Relaxed crystal structures

Ca2CoTeO6 (P21/c), relaxed in r2SCAN:
{"group": "P2_1/c", "cell": {"a": 5.433, "b": 5.6, "c": 9.403, "beta": 124.86}, "sites": [["Ca", "4e", 0.2349, 0.0533, 0.7489], ["Co", "2a", 0, 0, 0], ["Te", "2d", 0.5, 0, 0.5], ["O", "4e", 0.1665, 0.1923, 0.4543], ["O", "4e", 0.2599, 0.7156, 0.4485], ["O", "4e", 0.3536, 0.0317, 0.2592]]}

LiMn2TeO6 (Pc), relaxed in r2SCAN:
{"group": "Pc", "cell": {"a": 5.015, "b": 5.1, "c": 9.836, "beta": 118.46}, "sites": [["Li", "2a", 0, 0.1469, 0], ["Mn", "2a", 0.2587, 0.2666, 0.806], ["Mn", "2a", 0.463, 0.2484, 0.5096], ["Te", "2a", 0.6513, 0.2469, 0.2002], ["O", "2a", 0.0109, 0.0701, 0.3411], ["O", "2a", 0.2927, 0.4251, 0.0301], ["O", "2a", 0.3837, 0.0583, 0.6638], ["O", "2a", 0.5409, 0.3927, 0.3468], ["O", "2a", 0.6571, 0.0732, 0.0188], ["O", "2a", 0.8553, 0.4524, 0.6856]]}

Ni2CoTeO6 (R3), relaxed in r2SCAN:
{"group": "R3", "cell": {"a": 5.128, "c": 13.766}, "sites": [["Co", "3a", 0, 0, 0.358], ["Ni", "3a", 0, 0, 0.6402], ["Ni", "3a", 0, 0, 0.8427], ["Te", "3a", 0, 0, 0.1508], ["O", "9b", 0.2957, -0.0035, 0.2405], ["O", "9b", 0.6752, 0.9741, 0.7462]]}

Ni3Fe2Te2O12 (C2), relaxed in r2SCAN:
{"group": "C2", "cell": {"a": 10.291, "b": 8.631, "c": 4.989, "beta": 119.08}, "sites": [["Fe", "4c", 0.2545, 0.333, 0.2542], ["Ni", "4c", 0.2784, 0.6622, 0.2789], ["Ni", "2a", 0, 0.6665, 0], ["Te", "2a", 0, 0.0072, 0], ["Te", "2b", 0, 0.4871, 0.5], ["O", "4c", 0.1182, 0.9908, 0.7959], ["O", "4c", 0.1261, 0.1636, 0.2752], ["O", "4c", 0.1239, 0.8354, 0.281], ["O", "4c", 0.6248, 0.9999, 0.2998], ["O", "4c", 0.6203, 0.1536, 0.7873], ["O", "4c", 0.6213, 0.8355, 0.7938]]}

Ni3Fe2Te2O12 (R3), relaxed in r2SCAN:
{"group": "R3", "cell": {"a": 5.052, "c": 26.913}, "sites": [["Ni", "3a", 0, 0, 0.075], ["Fe", "3a", 0, 0, 0.1771], ["Fe", "3a", 0, 0, 0.3352], ["Ni", "3a", 0, 0, 0.4857], ["Ni", "3a", 0, 0, 0.9147], ["Te", "3a", 0, 0, 0.5913], ["Te", "3a", 0, 0, 0.7484], ["O", "9b", 0.2986, -0.0018, 0.5421], ["O", "9b", 0.6669, -0.0016, 0.6233], ["O", "9b", 0.3264, 0.0165, 0.7096], ["O", "9b", 0.6627, -0.035, 0.7898]]}

Ni3Fe2Te2O12 (P1), relaxed in r2SCAN:
{"group": "P1", "cell": {"a": 5.063, "b": 5.467, "c": 7.451, "alpha": 84.04, "beta": 89.92, "gamma": 90.34}, "sites": [["Fe", "1a", 0, 0.72, 0.36], ["Fe", "1a", 0.4937, 0.2354, 0.8665], ["Ni", "1a", 0.0025, 0.3008, 0.6486], ["Ni", "1a", 0.4946, 0.8138, 0.1557], ["Ni", "1a", -0.0028, 0.7046, 0.8568], ["Te", "1a", -0.006, 0.3126, 0.1717], ["Te", "1a", 0.4995, 0.8373, 0.6505], ["O", "1a", 0.2785, 0.5194, 0.2446], ["O", "1a", 0.8599, 0.3554, 0.4049], ["O", "1a", 0.8339, 0.6414, 0.1022], ["O", "1a", 0.6774, 0.5301, 0.7483], ["O", "1a", 0.1679, 0.6748, 0.6033], ["O", "1a", 0.1429, 0.3536, 0.922], ["O", "1a", 0.8009, 1.0041, 0.7483], ["O", "1a", 0.3529, 0.8577, 0.8984], ["O", "1a", 0.3543, 0.1604, 0.6152], ["O", "1a", 0.1664, 0.0091, 0.2379], ["O", "1a", 0.6829, 0.1555, 0.0872], ["O", "1a", 0.6455, 0.8289, 0.418]]}

Cu3Fe2Te2O12 (P1), relaxed in r2SCAN:
{"group": "P1", "cell": {"a": 5.208, "b": 4.964, "c": 9.299, "alpha": 89.69, "beta": 77.31, "gamma": 119.52}, "sites": [["Cu", "1a", 0.848, 0.924, 0.228], ["Cu", "1a", 0.6066, 0.8036, 0.5446], ["Cu", "1a", 0.1359, 0.0692, 0.7515], ["Fe", "1a", 0.3129, 0.6618, 1.0054], ["Fe", "1a", 0.0206, 0.5032, 0.4621], ["Te", "1a", 0.7749, 0.3875, 0.7805], ["Te", "1a", 0.4907, 0.2436, 0.2509], ["O", "1a", 0.1457, 0.4176, 0.6414], ["O", "1a", 0.8895, 0.7512, 0.6352], ["O", "1a", 0.5997, 0.1606, 0.6238], ["O", "1a", 0.397, 0.3675, 0.8711], ["O", "1a", 0.6958, 0.0217, 0.8859], ["O", "1a", 0.0494, 0.6949, 0.8794], ["O", "1a", 0.8711, 0.2907, 0.1426], ["O", "1a", 0.5586, 0.6029, 0.1332], ["O", "1a", 0.2602, 0.948, 0.1363], ["O", "1a", 0.1, 0.2008, 0.3609], ["O", "1a", 0.4105, 0.8923, 0.3902], ["O", "1a", 0.717, 0.5509, 0.3787]]}

Ni3Fe2Te2O12 (R3), relaxed in r2SCAN:
{"group": "R3", "cell": {"a": 5.055, "c": 26.631}, "sites": [["Ni", "3a", 0, 0, 0.075], ["Ni", "3a", 0, 0, 0.4897], ["Ni", "3a", 0, 0, 0.5907], ["Fe", "3a", 0, 0, 0.1766], ["Fe", "3a", 0, 0, 0.3347], ["Te", "3a", 0, 0, 0.7487], ["Te", "3a", 0, 0, 0.9194], ["O", "9b", 0.3248, 0.0158, 0.7097], ["O", "9b", 0.6611, 0.9694, 0.7906], ["O", "9b", 0.3358, 0.0195, 0.8765], ["O", "9b", 0.6766, 0.9893, 0.9571]]}
